Relaxed point defects in MgAl2O4 (Fd-3m)

Each is one defect in a periodic cell, named by the atoms that it adds and removes. Nearby atoms may have rearranged, and its site needn't be the most stable one. Unless it was free, the lattice is the bulk crystal's, which may come from another functional.

One O vacancy (Al32Mg16O63), relaxed in PBEsol:
111
Lattice="-8.1061 8.1061 0 0 -8.1061 -8.1061 -8.1061 0 8.1061" pbc="T T T"
Al -2.018 -6.083 -8.102
Al -6.083 -2.018 -8.102
O -2.137 -6.188 -6.188
O -6.188 -2.137 -6.188
Al -2.018 -8.102 -6.083
Al -4.052 -6.079 -6.079
Al -6.079 -4.052 -6.079
Al -8.102 -2.018 -6.083
O -4.162 -4.162 -5.968
O -8.204 -0.098 -5.973
Mg -1.012 -5.068 -5.068
Mg -5.068 -1.012 -5.068
O -4.162 -5.968 -4.162
O -5.968 -4.162 -4.162
O -8.22 -1.92 -4.164
O -10.026 -0.114 -4.164
Al -6.079 -6.079 -4.052
Al -4.052 -4.052 -4.052
Al -2.025 -2.025 -4.051
Al -8.111 -0.005 -4.056
Al -6.091 2.015 -4.057
O -2.134 -3.942 -3.942
O -3.942 -2.134 -3.942
O -6.195 0.1 -3.939
O -8.006 1.911 -3.939
Mg -7.093 -3.041 -3.041
Mg -11.147 1.013 -3.041
O -6.188 -6.188 -2.137
O -3.942 -3.942 -2.134
O -10.25 -2.144 -2.144
O -2.132 -2.132 -2.132
O -7.998 0.108 -2.134
O -6.19 1.916 -2.141
Al -6.083 -8.102 -2.018
Al -8.102 -6.083 -2.018
Al -2.025 -4.051 -2.025
Al -4.051 -2.025 -2.025
Al -6.082 -0.002 -2.022
Al -8.108 2.024 -2.022
O -8.22 -4.164 -1.92
O -5.97 -1.917 -1.917
O -12.27 -0.114 -1.92
O -4.165 -0.108 -1.916
O -10.023 2.136 -1.917
O -8.214 3.941 -1.916
Mg -5.068 -5.068 -1.012
Mg -9.125 -1.019 -1.019
Mg -1.004 -1.004 -1.004
Mg -5.069 3.037 -1.008
O -8.204 -5.973 -0.098
O -10.026 -4.164 -0.114
O -12.27 -1.92 -0.114
O -4.165 -1.916 -0.108
O -14.079 -0.098 -0.098
O -5.97 -0.108 -0.108
O -8.215 2.136 -0.108
O -10.022 3.941 -0.108
Al -8.111 -4.056 -0.005
Al -6.082 -2.022 -0.002
Al -12.162 -0.005 -0.005
Al -4.051 0.002 0.002
Al -10.128 2.024 -0.002
Al -8.104 4.055 0.002
O -6.195 -3.939 0.1
O -7.998 -2.134 0.108
O -10.24 0.108 0.108
O -2.139 0.111 0.111
O -12.045 1.911 0.1
O -3.942 1.917 0.111
O -6.189 4.164 0.111
O -7.996 5.967 0.111
Mg -11.147 -3.041 1.013
Mg -7.091 1.015 1.015
Mg -11.148 5.064 1.012
Mg -15.094 1.118 1.118
O -8.006 -3.939 1.911
O -6.19 -2.141 1.916
O -12.045 0.1 1.911
O -3.942 0.111 1.917
O -10.247 1.916 1.916
O -7.995 4.164 1.917
Al -6.091 -4.057 2.015
Al -8.108 -2.022 2.024
Al -10.128 -0.002 2.024
Al -12.163 2.015 2.015
O -10.023 -1.917 2.136
O -8.215 -0.108 2.136
O -5.969 2.137 2.137
O -12.289 3.923 2.125
O -10.022 6.191 2.132
Mg -5.069 -1.008 3.037
Mg -9.114 3.037 3.037
O -8.214 -1.916 3.941
O -10.022 -0.108 3.941
O -12.289 2.125 3.923
O -14.087 3.923 3.923
Al -12.165 4.047 4.047
Al -10.137 6.075 4.046
Al -8.104 0.002 4.055
O -6.189 0.111 4.164
O -7.995 1.917 4.164
O -10.253 4.154 4.154
O -12.059 5.96 4.154
Mg -11.148 1.012 5.064
Mg -15.2 5.064 5.064
O -7.996 0.111 5.967
O -12.059 4.154 5.96
Al -10.137 4.046 6.075
Al -12.166 6.075 6.075
O -10.022 2.132 6.191
O -14.081 6.191 6.191
